Relaxed surfaces of RaBe13 (Fm-3c)

Miller indices refer to the conventional cell with roughly a = 10.8 Å. A slab's termination, or an adsorbate's site, needn't be the most stable one. Unless it was free, the lattice is the bulk crystal's, which may come from another functional.

A (100) slab (52 Be and 4 Ra atoms), relaxed in r2SCAN:
56
Lattice="7.6016 0 0 0 7.6016 0 0 0 26.6702" pbc="T T F"
Ra 3.801 0 7.477
Be 0.743 0.758 8.894
Be 4.559 3.058 8.894
Be 3.043 4.544 8.894
Be 6.859 6.844 8.894
Be 6.259 1.337 9.513
Be 2.464 2.458 9.513
Be 5.138 5.144 9.513
Be 1.343 6.265 9.513
Be 2.154 0.521 10.56
Be 4.322 1.647 10.56
Be 0.509 2.152 10.586
Be 5.953 3.292 10.586
Be 1.649 4.31 10.586
Be 7.092 5.449 10.586
Be 3.28 5.955 10.56
Be 5.448 7.081 10.56
Be 0 0 10.69
Be 3.801 3.801 10.69
Be 6.279 1.333 11.774
Be 2.467 2.478 11.774
Be 5.134 5.123 11.774
Be 1.322 6.268 11.774
Be 0.792 0.793 12.508
Be 4.594 3.009 12.508
Be 3.007 4.593 12.508
Be 6.809 6.808 12.508
Ra 3.801 0 13.32
Ra 0 3.801 13.351
Be 6.808 0.792 14.163
Be 3.009 3.007 14.163
Be 4.593 4.594 14.163
Be 0.793 6.809 14.163
Be 1.333 1.322 14.897
Be 5.123 2.467 14.897
Be 2.478 5.134 14.897
Be 6.268 6.279 14.897
Be 0 0 15.98
Be 3.801 3.801 15.98
Be 5.449 0.509 16.084
Be 3.292 1.649 16.084
Be 7.081 2.154 16.11
Be 1.647 3.28 16.11
Be 5.955 4.322 16.11
Be 0.521 5.448 16.11
Be 4.31 5.953 16.084
Be 2.152 7.092 16.084
Be 1.337 1.343 17.158
Be 5.144 2.464 17.158
Be 2.458 5.138 17.158
Be 6.265 6.259 17.158
Be 6.844 0.743 17.776
Be 3.058 3.043 17.776
Be 4.544 4.559 17.776
Be 0.758 6.859 17.776
Ra 0 3.801 19.193

A (100) slab (52 Be and 4 Ra atoms), relaxed in r2SCAN with the first 18 atoms held:
56
Lattice="7.6016 0 0 0 7.6016 0 0 0 25.8445" pbc="T T F"
Be 1.317 1.317 11.783
Be 5.117 2.484 11.783
Be 2.484 5.117 11.783
Be 6.285 6.285 11.783
Be 6.799 0.803 12.509
Be 2.998 2.998 12.509
Be 4.604 4.604 12.509
Be 0.803 6.799 12.509
Ra 3.801 0 13.335
Ra 0 3.801 13.335
Be 0.803 0.803 14.161
Be 4.604 2.998 14.161
Be 2.998 4.604 14.161
Be 6.799 6.799 14.161
Be 6.285 1.317 14.887
Be 2.484 2.484 14.887
Be 5.117 5.117 14.887
Be 1.317 6.285 14.887
Ra 3.801 0 7.523
Ra 0 3.801 7.523
Be 6.842 0.759 8.886
Be 3.041 3.041 8.886
Be 4.56 4.56 8.886
Be 0.759 6.842 8.886
Be 1.343 1.343 9.521
Be 5.144 2.458 9.521
Be 2.458 5.144 9.521
Be 6.259 6.259 9.521
Be 5.45 0.506 10.584
Be 3.295 1.649 10.584
Be 7.096 2.152 10.584
Be 1.649 3.295 10.584
Be 5.953 4.307 10.584
Be 0.506 5.45 10.584
Be 4.307 5.953 10.584
Be 2.152 7.096 10.584
Be 0 0 10.677
Be 3.801 3.801 10.677
Be 0 0 15.975
Be 3.801 3.801 15.975
Be 2.158 0.527 16.087
Be 4.328 1.642 16.087
Be 0.527 2.158 16.087
Be 5.959 3.274 16.087
Be 1.642 4.328 16.087
Be 7.075 5.443 16.087
Be 3.274 5.959 16.087
Be 5.443 7.075 16.087
Be 6.262 1.34 17.131
Be 2.461 2.461 17.131
Be 5.141 5.141 17.131
Be 1.34 6.262 17.131
Be 0.755 0.755 17.769
Be 4.556 3.046 17.769
Be 3.046 4.556 17.769
Be 6.847 6.847 17.769

A (111) slab (104 Be and 8 Ra atoms), relaxed in r2SCAN:
112
Lattice="7.6016 0 0 0 13.1663 0 0 0 28.3333" pbc="T T F"
Be 3.768 2.203 8.283
Ra 3.866 6.569 8.462
Ra 7.523 13.146 8.512
Be 3.227 0.163 8.693
Be 5.795 2.747 8.724
Be 2.261 3.673 8.68
Be 7.376 7.528 8.986
Be 1.203 9.179 8.965
Be 6.665 9.6 9.005
Be 0.346 3.202 9.431
Be 6.318 4.584 9.51
Be 0.798 5.404 9.458
Be 4.414 9.783 9.542
Be 2.553 11.165 9.452
Be 4.576 11.954 9.49
Be 4.752 1.1 9.774
Be 2.333 1.891 9.785
Be 4.219 3.608 9.785
Be 1.408 7.482 10.243
Be 0.481 10.623 10.237
Be 5.796 8.208 10.263
Be 6.323 2.624 10.742
Be 2.078 4.129 10.705
Be 6.828 6.31 10.695
Be 2.542 9.344 10.673
Be 5.93 10.73 10.71
Be 2.927 12.951 10.724
Be 7.572 4.367 11.151
Be 3.831 10.995 11.167
Be 0.769 2.34 11.475
Be 5.431 4.748 11.487
Be 5.228 12.685 11.459
Be 1.324 5.951 11.627
Be 4.477 9.02 11.625
Be 1.795 11.377 11.632
Be 5.073 6.858 12.279
Be 2.874 7.572 12.284
Be 7.224 11.918 12.28
Be 1.342 0.22 12.404
Be 6.821 1.019 12.404
Be 3.306 5.351 12.377
Ra 3.821 2.21 12.592
Ra 7.589 8.771 12.605
Be 6.809 3.3 12.815
Be 1.309 4.189 12.834
Be 7.056 5.57 12.834
Be 5.129 10.833 12.841
Be 2.997 9.945 12.856
Be 3.327 12.248 12.85
Be 5.089 4.962 13.725
Be 5.537 12.846 13.723
Be 0.807 1.978 13.751
Be 1.652 6.256 13.767
Be 4.555 8.58 13.762
Be 1.371 11.469 13.772
Be 3.751 6.618 14.148
Be 0.05 13.131 14.185
Be 2.148 0.327 14.566
Be 6.313 1.621 14.609
Be 2.994 4.605 14.582
Be 5.866 6.903 14.61
Be 2.429 8.28 14.562
Be 6.847 11.17 14.572
Be 4.346 1.013 15.499
Be 2.492 2.395 15.499
Be 4.593 3.283 15.519
Be 0.473 7.501 15.483
Be 6.274 8.916 15.492
Be 0.804 9.805 15.477
Ra 7.581 4.373 15.742
Ra 3.814 10.979 15.728
Be 4.582 5.564 15.929
Be 2.458 6.363 15.93
Be 0.495 1.232 15.957
Be 0.927 12.177 16.05
Be 4.179 7.832 16.054
Be 6.33 12.892 16.055
Be 2.477 0.632 16.706
Be 2.006 8.373 16.701
Be 6.925 10.73 16.708
Be 5.971 1.835 16.847
Be 3.032 4.244 16.858
Be 6.175 7.064 16.874
Be 3.83 2.216 17.183
Be 7.572 8.755 17.166
Be 4.575 0.273 17.639
Be 1.723 2.455 17.628
Be 5.079 3.959 17.591
Be 0.873 6.799 17.609
Be 5.472 9.019 17.623
Be 1.259 10.406 17.661
Be 3.32 9.127 18.096
Be 5.606 11.541 18.071
Be 2.393 12.267 18.09
Be 7.183 2.975 18.548
Be 1.468 4.692 18.548
Be 6.65 5.483 18.559
Be 5.084 2 18.824
Be 6.826 7.795 18.843
Be 6.988 9.967 18.791
Be 3.003 1.18 18.876
Be 3.455 3.382 18.902
Be 1.248 8.584 18.881
Be 4.737 10.149 19.328
Be 4.026 12.221 19.347
Be 2.598 10.57 19.368
Be 5.608 3.836 19.609
Be 0.573 6.42 19.64
Be 1.539 2.91 19.653
Ra 3.88 6.604 19.822
Ra 7.536 0.014 19.871
Be 0.033 4.38 20.051

A (311) slab (104 Be and 8 Ra atoms), relaxed in r2SCAN with the first 40 atoms held:
112
Lattice="7.6016 0 0 -3.8008 12.6058 0 0 0 28.7919" pbc="T T F"
Be -1.317 6.169 12.044
Be 5.92 3.903 12.231
Be -0.803 8.396 12.291
Be 2.998 12.538 12.417
Be 5.117 1.763 12.477
Be 0.514 4.959 12.729
Ra 0 11.46 12.822
Be 4.314 5.355 12.915
Be 1.317 8.551 13.167
Be 2.998 10.381 13.226
Be 2.998 1.918 13.353
Be 2.119 6.411 13.413
Be 2.484 4.145 13.6
Be 0 6.876 13.632
Be -2.484 9.607 13.665
Be -2.119 7.34 13.851
Be -2.998 11.834 13.911
Be 4.604 3.37 14.038
Be -1.317 5.201 14.098
Be 3.287 8.397 14.349
Ra 0 2.292 14.443
Be -0.514 8.793 14.536
Be 4.604 1.214 14.847
Be 2.484 11.989 14.787
Be 0.803 5.356 14.974
Be 1.681 9.849 15.034
Be 1.317 7.583 15.221
Be 2.484 0.439 15.285
Be 3.801 10.314 15.253
Be 2.998 2.666 15.532
Be -1.681 10.778 15.472
Be -0.803 6.808 15.659
Be -2.484 8.639 15.719
Be 0.514 11.835 15.97
Ra 3.801 5.73 16.063
Be -3.287 12.231 16.157
Be 5.117 2.821 16.408
Be -0.803 4.652 16.468
Be 2.998 8.794 16.595
Be 5.92 0.681 16.655
Ra 3.807 1.169 7.539
Be 0.712 0 8.523
Be 3.305 7.836 8.503
Be -1.496 10.786 8.54
Ra 0.084 4.631 8.723
Be -2.194 8.696 8.711
Be 4.387 4.402 8.769
Be -0.076 9.183 8.758
Be 4.985 6.527 8.976
Be 2.46 11.901 8.969
Be 2.083 9.694 9.12
Be 6.807 1.407 9.154
Be 2.962 5.783 9.377
Be 1.372 7.621 9.411
Be 4.181 10.635 9.454
Be 0.488 11.109 9.663
Be 1.305 1.656 9.951
Be 2.954 3.517 10.018
Be -0.784 7.622 10.139
Be -1.667 12.184 10.149
Be 5.131 2.759 10.334
Be -1.342 9.884 10.46
Be 3.786 12.602 10.479
Be 5.42 0.512 10.586
Be 4.688 5.015 10.741
Be 0.745 9.088 10.849
Be 2.455 10.944 10.93
Be 3.276 1.542 11.041
Be -0.518 2.002 11.251
Ra 3.81 8.058 11.298
Be 2.428 5.1 11.544
Be 0.805 6.89 11.544
Be 1.652 3.011 11.733
Be -3.016 11.098 11.771
Be 1.316 0.722 11.984
Be 3.807 3.442 11.993
Be 3.808 1.144 16.904
Be 1.329 3.85 16.911
Be 2.513 11.052 16.913
Be 0.791 6.08 17.132
Be 1.648 1.57 17.164
Be -2.987 10.312 17.339
Be -1.374 12.078 17.335
Be -0.537 2.564 17.63
Ra 0.007 9.114 17.578
Be 3.271 3.046 17.854
Be -1.361 6.22 17.999
Be 4.55 8.108 18.012
Be 0.899 12.182 18.149
Be 5.422 4.065 18.295
Be -0.025 4.57 18.403
Be 2.472 7.292 18.423
Be 5.126 1.833 18.555
Be 2.134 4.992 18.734
Be 3.031 9.57 18.748
Be 2.933 1.041 18.861
Be 1.289 2.905 18.93
Be 4.277 6.051 19.226
Be 0.391 6.553 19.49
Be -2.418 9.572 19.469
Be -0.841 11.405 19.495
Be -0.807 3.16 19.715
Be -1.728 7.485 19.77
Be 1.204 10.658 19.848
Be -1.349 5.266 19.954
Be 4.354 0.189 20.099
Be 3.748 7.994 20.08
Be 1.619 8.495 20.152
Be 0.714 4.541 20.35
Be 2.335 6.378 20.33
Ra -3.689 12.594 20.272
Be -0.474 9.348 20.371

A (211) slab (130 Be and 10 Ra atoms), relaxed in r2SCAN with the first 54 atoms held:
140
Lattice="7.6016 0 0 0 18.62 0 0 0 26.8483" pbc="T T F"
Be 6.799 1.373 11.378
Be 0.803 10.683 11.378
Be 0.514 4.834 11.545
Be 2.998 7.937 11.459
Be 7.088 14.144 11.545
Be 4.604 17.247 11.459
Be 6.285 3.523 12.009
Be 1.317 12.833 12.009
Be 5.92 5.787 12.219
Be 1.681 15.097 12.219
Be 0.803 2.684 12.305
Be 5.117 7.937 12.349
Be 6.799 11.994 12.305
Be 2.484 17.247 12.349
Ra 3.801 1.552 12.516
Be 3.801 6.207 12.516
Ra 3.801 10.862 12.516
Be 3.801 15.517 12.516
Be 0.803 0.419 12.726
Be 2.484 4.476 12.683
Be 6.799 9.729 12.726
Be 5.117 13.786 12.683
Be 1.681 6.626 12.812
Be 5.92 15.936 12.812
Be 1.317 8.891 13.023
Be 6.285 18.201 13.023
Be 7.088 7.579 13.487
Be 0.514 16.889 13.487
Be 4.604 4.476 13.572
Be 2.998 13.786 13.572
Be 6.799 1.731 13.654
Be 3.287 7.937 13.739
Be 0.803 11.04 13.654
Be 4.314 17.247 13.739
Be 5.117 6.626 14.203
Be 2.484 15.936 14.203
Be 5.482 8.891 14.414
Be 2.119 18.201 14.414
Be 1.317 1.731 14.543
Be 2.998 5.787 14.5
Be 6.285 11.04 14.543
Be 4.604 15.097 14.5
Be 0 0 14.71
Ra 0 4.655 14.71
Be 0 9.31 14.71
Ra 0 13.965 14.71
Be 2.998 3.523 14.921
Be 1.317 7.579 14.877
Be 4.604 12.833 14.921
Be 6.285 16.889 14.877
Be 5.482 0.419 15.007
Be 2.119 9.729 15.007
Be 5.117 2.684 15.217
Be 2.484 11.994 15.217
Ra 3.784 4.739 7.627
Ra 3.818 14.049 7.627
Be 3.961 0.015 8.21
Be 3.641 9.325 8.21
Be 5.316 1.721 8.305
Be 2.286 11.031 8.305
Be 6.881 3.426 8.502
Be 4.898 7.792 8.503
Be 0.721 12.736 8.502
Be 2.704 17.102 8.503
Be 1.899 0.575 8.557
Be 5.702 9.885 8.557
Be 1.324 2.659 8.793
Be 6.278 11.969 8.793
Be 7.213 1.439 9.176
Be 0.388 10.749 9.176
Be 3.389 1.847 9.404
Be 0.814 4.638 9.358
Be 3.15 7.568 9.399
Be 4.213 11.157 9.404
Be 6.787 13.948 9.358
Be 4.452 16.878 9.399
Ra 0.112 7.656 9.558
Ra 7.49 16.966 9.558
Be 5.125 0.432 9.938
Be 2.477 9.742 9.938
Be 5.468 2.774 10.08
Be 2.134 12.084 10.08
Be 6.284 4.819 10.2
Be 1.317 14.129 10.2
Be 4.609 8.914 10.269
Be 2.993 18.224 10.269
Be 0.016 3.09 10.425
Be 7.586 12.4 10.425
Be 4.674 6.598 10.498
Be 2.928 15.908 10.498
Be 1.323 1.319 10.558
Be 2.178 3.568 10.611
Be 6.278 10.629 10.558
Be 5.424 12.878 10.611
Be 2.491 5.789 10.787
Be 5.11 15.099 10.787
Be 4.32 4.476 11.26
Be 3.281 13.786 11.26
Be 3.271 1.179 15.668
Be 6.8 7.597 15.74
Be 4.33 10.489 15.668
Be 0.802 16.907 15.74
Be 4.602 4.785 15.83
Be 3 14.095 15.83
Be 7.108 1.72 16.081
Be 0.494 11.03 16.081
Be 1.327 0.357 16.388
Be 6.275 9.667 16.388
Be 1.717 2.534 16.476
Be 5.885 11.844 16.476
Be 0.823 8.764 16.65
Be 6.778 18.074 16.65
Be 2.581 4.82 16.665
Be 1.365 6.638 16.657
Be 5.02 14.13 16.665
Be 6.236 15.948 16.657
Be 3.761 3.005 16.755
Be 3.841 12.315 16.755
Be 5.07 1.267 17.001
Be 2.532 10.577 17.001
Be 5.837 3.27 17.182
Be 1.764 12.579 17.182
Be 2.853 1.408 17.796
Be 0.251 3.298 17.843
Be 7.413 7.071 17.813
Be 4.749 10.718 17.796
Be 7.351 12.608 17.843
Be 0.188 16.381 17.813
Be 6.475 5.121 17.941
Be 1.127 14.431 17.941
Be 4.357 4.527 18.013
Be 3.244 13.837 18.013
Be 1.048 5.224 18.107
Ra 3.927 7.676 18.075
Be 6.554 14.534 18.107
Ra 3.675 16.986 18.075
Be 2.404 3.454 18.36
Be 5.198 12.764 18.36
Be 4.368 2.469 18.65
Be 3.233 11.779 18.65

A (210) slab (130 Be and 10 Ra atoms), relaxed in r2SCAN with the first 49 atoms held:
140
Lattice="10.7502 0 0 -5.3751 12.0191 0 0 0 27.8914" pbc="T T F"
Be 0 11.464 11.793
Be -1.862 10.123 11.935
Be 1.862 10.123 11.935
Be -1.135 7.95 12.118
Be 1.135 7.95 12.118
Be -1.135 3.975 12.212
Be 1.135 3.975 12.212
Be 0 5.965 12.395
Be -3.513 8.6 12.443
Be 3.513 8.6 12.443
Be 5.375 4.991 12.72
Be 5.375 11.788 12.768
Be 0 9.615 12.951
Be 5.375 9.615 12.951
Be 5.375 7.442 13.134
Be 0 2.221 13.181
Be 5.375 1.246 13.506
Be -3.513 10.631 13.458
Be 3.513 10.631 13.458
Be 4.24 3.236 13.689
Be 6.511 3.236 13.689
Be -1.135 11.281 13.783
Be 1.135 11.281 13.783
Be -1.862 9.108 13.966
Be 1.862 9.108 13.966
Be 0 7.767 14.108
Be 0 4.252 14.197
Ra -2.688 6.01 14.153
Ra 2.688 6.01 14.153
Be 1.862 2.912 14.339
Be 8.888 2.912 14.339
Be 1.135 0.739 14.522
Be 9.615 0.739 14.522
Be 4.24 8.783 14.616
Be 6.511 8.783 14.616
Be 3.513 1.388 14.847
Be 7.237 1.388 14.847
Be 5.375 10.773 14.799
Be 0 9.798 15.124
Be 5.375 4.577 15.171
Be 0 2.404 15.354
Be 5.375 2.404 15.354
Be 5.375 0.231 15.537
Be 5.375 7.029 15.585
Be 3.513 3.419 15.862
Be 7.237 3.419 15.862
Be 0 6.054 15.91
Be -1.135 8.044 16.093
Be 1.135 8.044 16.093
Be 5.375 0.022 8.318
Be 0 0.078 8.322
Be 5.375 2.126 8.28
Be 5.375 4.646 8.553
Ra -2.786 8.445 8.551
Ra 2.786 8.445 8.551
Be 3.475 1.077 8.816
Be 7.276 1.077 8.816
Be 0 3.654 8.814
Be 0 9.983 8.835
Be -1.064 5.557 9.007
Be 1.064 5.557 9.007
Be 1.105 1.748 9.052
Be 9.645 1.748 9.052
Be -3.529 11.66 9.353
Be 3.529 11.66 9.353
Be 5.375 6.57 9.498
Be 5.375 10.385 9.517
Be 3.481 5.321 9.584
Be 7.269 5.321 9.584
Be 4.198 3.192 9.698
Be 6.553 3.192 9.698
Be -1.236 11.213 9.95
Be 1.236 11.213 9.95
Be 1.89 3.793 9.996
Be 8.86 3.793 9.996
Be 5.375 1.17 10.195
Be 0 7.074 10.319
Be 0 0.269 10.549
Be 0 4.815 10.628
Be 5.375 4.829 10.624
Be 0 2.651 10.792
Be 0 9.38 10.794
Be -1.893 5.913 10.993
Be 1.893 5.913 10.993
Be 5.375 8.478 11
Be -4.172 10.433 11.284
Be 4.172 10.433 11.284
Be 4.218 6.545 11.363
Be 6.532 6.545 11.363
Be 3.494 4.323 11.564
Be 7.256 4.323 11.564
Be 5.375 2.997 11.746
Ra 2.686 1.255 11.797
Ra 8.064 1.255 11.797
Be -1.16 4.032 16.287
Be 1.16 4.032 16.287
Be 1.881 1.902 16.427
Be 8.869 1.902 16.427
Be 0 0.551 16.458
Ra -2.717 10.784 16.52
Ra 2.717 10.784 16.52
Be 5.375 8.992 16.561
Be 3.488 7.675 16.749
Be 7.263 7.675 16.749
Be 4.203 5.455 16.943
Be 6.547 5.455 16.943
Be 4.173 1.589 16.992
Be 6.577 1.589 16.992
Be 5.375 3.533 17.288
Be -1.888 6.127 17.3
Be 1.888 6.127 17.3
Be 0 2.504 17.548
Be 0 9.399 17.5
Be 5.375 7.185 17.712
Be 0 7.253 17.693
Be 0 5.052 17.93
Be 0 11.794 17.872
Be 1.085 0.709 18.424
Be 9.665 0.709 18.424
Be -1.942 8.25 18.351
Be 1.942 8.25 18.351
Be 5.375 10.723 18.456
Be 4.246 8.812 18.628
Be 6.505 8.812 18.628
Be 5.375 1.694 18.713
Be 3.477 6.658 18.731
Be 7.273 6.658 18.731
Be 5.375 5.294 18.788
Be 3.517 0.377 18.864
Be 7.233 0.377 18.864
Be -1.097 10.312 19.188
Be 1.097 10.312 19.188
Be -1.057 6.47 19.305
Be 1.057 6.47 19.305
Be -3.319 10.836 19.273
Be 3.319 10.836 19.273
Be 0 8.416 19.493
Ra 2.594 3.512 19.632
Ra 8.156 3.512 19.632
Be 5.375 7.122 19.743

A (331) slab (130 Be and 10 Ra atoms), relaxed in r2SCAN with the first 51 atoms held:
140
Lattice="7.6016 0 0 3.8008 16.5672 0 0 0 28.2024" pbc="T T F"
Ra 3.801 9.592 11.873
Be 5.482 6.858 11.989
Be 4.314 1.358 12.086
Be 6.799 4.979 12.135
Be 6.285 2.547 12.18
Be 8.918 13.615 12.277
Be 0.803 3.372 12.514
Be 7.602 6.976 12.489
Be 6.799 10.579 12.465
Be 6.285 0.337 12.701
Be 8.404 8.972 12.844
Be 8.918 11.404 12.798
Be 3.287 12.593 12.893
Be 2.119 7.094 12.989
Ra 3.801 4.36 13.106
Be 2.119 1.626 13.222
Be 7.088 12.694 13.319
Be 5.117 13.883 13.414
Be 4.604 16.315 13.368
Be 6.285 8.383 13.51
Be 7.602 1.744 13.722
Be 8.404 5.348 13.698
Be 10.599 14.707 13.747
Be 5.117 11.672 13.935
Be 6.285 6.173 14.031
Be 6.799 3.74 14.077
Be 4.314 7.361 14.126
Be 5.482 1.862 14.222
Ra 7.602 15.695 14.339
Be 9.283 12.962 14.456
Be 8.115 7.462 14.552
Be 2.484 8.651 14.647
Be 2.998 11.083 14.601
Be 1.317 3.151 14.743
Be 6.799 0.116 14.931
Be 4.604 9.476 14.98
Be 3.801 13.079 14.955
Be 2.484 6.44 15.168
Be 1.317 0.941 15.264
Be 4.604 15.076 15.31
Be 3.287 2.13 15.359
Be 5.92 13.197 15.455
Ra 7.602 10.464 15.572
Be 5.92 7.73 15.689
Be 7.088 2.23 15.785
Be 4.604 5.851 15.834
Be 5.117 3.419 15.88
Be 10.086 14.487 15.976
Be 2.998 4.244 16.213
Be 3.801 7.848 16.189
Be 4.604 11.451 16.164
Ra 8.123 3.218 7.506
Ra 7.276 8.653 7.656
Be 3.222 0.544 8.242
Be 5.272 11.546 8.477
Be 5.031 1.713 8.68
Be 4.747 3.945 8.726
Be 5.996 5.624 8.684
Be 3.797 5.968 8.736
Be 2.966 11.572 8.694
Be 4.225 9.764 8.894
Be 3.122 2.518 9.048
Be 8.723 16.228 9.1
Be 3.003 7.947 9.192
Be 8.185 11.617 9.271
Be 1.672 6.235 9.365
Be 9.639 9.898 9.404
Ra 3.791 14.886 9.541
Be 1.793 0.903 9.66
Be 5.095 7.413 9.812
Be 6.323 12.944 9.804
Be 6.873 15.494 9.757
Be 2.922 4.419 10.042
Be 8.298 13.881 10.095
Be 3.801 0.905 10.22
Be 6.294 10.768 10.236
Be 4.322 11.948 10.17
Be 6.476 3.779 10.304
Be 7.098 6.386 10.361
Be 4.587 2.859 10.543
Be 5.035 5.317 10.491
Be 5.975 1.113 10.567
Be 9.727 12.098 10.743
Be 8.885 7.872 10.825
Be 3.235 6.516 10.868
Be 8.256 10.154 10.974
Be 2.408 2.342 11.094
Be 6.753 8.581 11.255
Be 7.648 12.214 11.273
Be 8.492 15.789 11.264
Be 1.286 5.51 11.43
Be 2.388 0.073 11.593
Be 0.478 1.264 11.605
Be 6.712 14.205 11.608
Be 5.533 12.383 11.861
Be 5.198 1.188 16.414
Be 10.122 12.25 16.532
Be 8.163 13.442 16.451
Be 3.019 9.875 16.637
Ra 7.624 5.257 16.725
Be 9.35 7.993 16.763
Be 1.676 2.451 16.879
Be 2.948 0.662 16.979
Be 6.176 14.804 17.025
Be 4.254 13.595 17.068
Be 5.079 9.259 17.252
Be 8.466 15.607 17.346
Be 3.843 2.628 17.377
Be 6.19 12.489 17.528
Be 3.015 6.184 17.599
Be 5.13 6.97 17.607
Be 4.615 4.637 17.674
Be 7.054 8.223 17.732
Be 5.988 2.712 17.888
Be 8.481 11.942 18.13
Be 9.728 13.813 18.095
Be 3.393 8.26 18.264
Be 8.964 9.483 18.376
Be 7.538 13.942 18.414
Be 4.506 0.953 18.546
Be 2.594 4.074 18.46
Be 6.642 10.324 18.571
Be 6.846 15.992 18.705
Be 2.569 1.892 18.811
Be 8.272 3.216 18.792
Be 8.925 7.373 18.862
Be 5.589 13.98 18.878
Ra 7.557 0.054 19
Be 5.457 8.287 19.204
Be 4.439 3.25 19.298
Be 6.35 4.422 19.332
Be 8.498 5.264 19.396
Be 4.714 5.921 19.388
Be 6.82 6.692 19.463
Be 6.8 12.316 19.479
Be 8.642 15.209 19.524
Be 7.474 8.791 19.777
Be 8.158 10.856 19.895
Be 8.705 13.103 19.944
Ra 3.832 11.207 20.057
